Relaxed structures: Au(001) on N-ended MoN(11−20) (δ-MoN structure)

The metal film is strained to fit the substrate, and the learned potential PET-MAD placed it. DFT then relaxed the substrate's upper half and the film's two nearest planes, with the rest of the film rigid.

The substrate's slab alone (48 Mo and 48 N atoms), relaxed in r2SCAN+rVV10:
96
Lattice="0 -5.6299 0 19.8265 0 0 0 0 27.1653" pbc="T T F"
N 1.543 -4.289 5.501
N 6.487 -4.289 5.532
N 11.457 -4.289 5.501
N 16.401 -4.289 5.532
N 3.425 -1.473 5.532
N 8.369 -1.473 5.5
N 13.339 -1.473 5.532
N 18.282 -1.473 5.5
Mo 0.164 -2.909 5.664
Mo 5.072 -2.859 5.676
Mo 10.077 -2.909 5.664
Mo 14.985 -2.859 5.676
Mo 9.75 -0.094 5.665
Mo 19.663 -0.094 5.665
Mo 4.842 -0.044 5.676
Mo 14.755 -0.044 5.676
Mo 2.514 -5.617 6.649
Mo 12.428 -5.617 6.649
Mo 7.398 -2.8 6.65
Mo 17.311 -2.8 6.65
N 4.072 -4.188 6.888
N 13.986 -4.188 6.888
N 9.051 -4.133 6.86
N 18.964 -4.133 6.86
Mo 2.448 -2.816 6.882
Mo 12.362 -2.816 6.882
N 5.84 -1.372 6.889
N 15.754 -1.372 6.889
N 0.861 -1.318 6.861
N 10.774 -1.318 6.861
Mo 7.464 -0.001 6.88
Mo 17.377 -0.001 6.88
Mo 9.777 -5.621 8.288
Mo 19.691 -5.621 8.288
N 1.652 -4.354 8.288
N 11.565 -4.354 8.288
N 6.608 -4.176 8.288
N 16.521 -4.176 8.288
Mo 0.136 -2.806 8.288
Mo 4.957 -2.835 8.288
Mo 10.049 -2.806 8.288
Mo 14.87 -2.835 8.288
N 8.261 -1.539 8.288
N 18.174 -1.539 8.288
N 3.305 -1.361 8.288
N 13.219 -1.361 8.288
Mo 4.957 -0.02 8.288
Mo 14.87 -0.02 8.288
Mo 7.503 -5.621 9.601
Mo 17.416 -5.621 9.601
Mo 2.41 -2.806 9.601
Mo 12.324 -2.806 9.601
N 4.138 -4.174 9.745
N 14.052 -4.174 9.745
N 5.775 -1.36 9.745
N 15.688 -1.36 9.745
Mo 2.595 -5.625 9.761
Mo 12.508 -5.625 9.761
N 9.151 -4.188 9.776
N 19.064 -4.188 9.776
Mo 7.319 -2.81 9.761
Mo 17.232 -2.81 9.761
N 0.763 -1.373 9.776
N 10.676 -1.373 9.776
N 6.638 -4.322 11.148
N 16.551 -4.322 11.148
N 3.276 -1.507 11.148
N 13.189 -1.507 11.148
Mo 0.043 -5.607 11.199
Mo 4.8 -5.565 11.221
Mo 9.956 -5.607 11.199
Mo 14.714 -5.565 11.221
Mo 5.114 -2.75 11.222
Mo 9.872 -2.796 11.2
Mo 15.027 -2.75 11.222
Mo 19.785 -2.796 11.2
N 0.992 -4.233 12.443
N 10.905 -4.233 12.443
N 8.924 -1.418 12.44
N 18.837 -1.418 12.44
N 3.951 -4.158 12.51
N 13.864 -4.158 12.51
Mo 2.442 -2.831 12.482
Mo 7.405 -2.824 12.497
Mo 12.355 -2.831 12.482
Mo 17.318 -2.824 12.497
N 5.964 -1.343 12.51
N 15.877 -1.343 12.51
Mo 2.511 -0.008 12.497
Mo 7.473 -0.017 12.481
Mo 12.424 -0.008 12.497
Mo 17.386 -0.017 12.481
N 7.582 -4.263 13.701
N 17.495 -4.263 13.701
N 2.334 -1.447 13.701
N 12.248 -1.447 13.701

The strained film alone (56 Au atoms), relaxed in r2SCAN+rVV10:
56
Lattice="0 -5.6299 0 19.8265 0 0 0 0 27.1653" pbc="T T F"
Au 2.515 -3.176 15.541
Au 5.347 -3.176 15.541
Au 8.18 -3.176 15.541
Au 11.012 -3.176 15.541
Au 13.844 -3.176 15.541
Au 16.677 -3.176 15.541
Au 19.509 -3.176 15.541
Au 2.515 -0.361 15.541
Au 5.347 -0.361 15.541
Au 8.18 -0.361 15.541
Au 11.012 -0.361 15.541
Au 13.844 -0.361 15.541
Au 16.677 -0.361 15.541
Au 19.509 -0.361 15.541
Au 1.099 -4.583 17.673
Au 3.932 -4.583 17.673
Au 6.764 -4.583 17.673
Au 9.597 -4.583 17.673
Au 12.429 -4.583 17.673
Au 15.261 -4.583 17.673
Au 18.094 -4.583 17.673
Au 1.099 -1.768 17.673
Au 3.932 -1.768 17.673
Au 6.764 -1.768 17.673
Au 9.596 -1.768 17.673
Au 12.429 -1.768 17.673
Au 15.261 -1.768 17.673
Au 18.094 -1.768 17.673
Au 2.519 -3.171 19.816
Au 5.351 -3.171 19.816
Au 8.183 -3.171 19.816
Au 11.016 -3.171 19.816
Au 13.848 -3.171 19.816
Au 16.681 -3.171 19.816
Au 19.513 -3.171 19.816
Au 2.519 -0.356 19.816
Au 5.351 -0.356 19.816
Au 8.183 -0.356 19.816
Au 11.016 -0.356 19.816
Au 13.848 -0.356 19.816
Au 16.681 -0.356 19.816
Au 19.513 -0.356 19.816
Au 1.103 -4.579 21.866
Au 3.935 -4.579 21.866
Au 6.767 -4.579 21.866
Au 9.6 -4.579 21.866
Au 12.432 -4.579 21.866
Au 15.264 -4.579 21.866
Au 18.097 -4.579 21.866
Au 1.103 -1.764 21.866
Au 3.935 -1.764 21.866
Au 6.767 -1.764 21.866
Au 9.6 -1.764 21.866
Au 12.432 -1.764 21.866
Au 15.264 -1.764 21.866
Au 18.097 -1.764 21.866
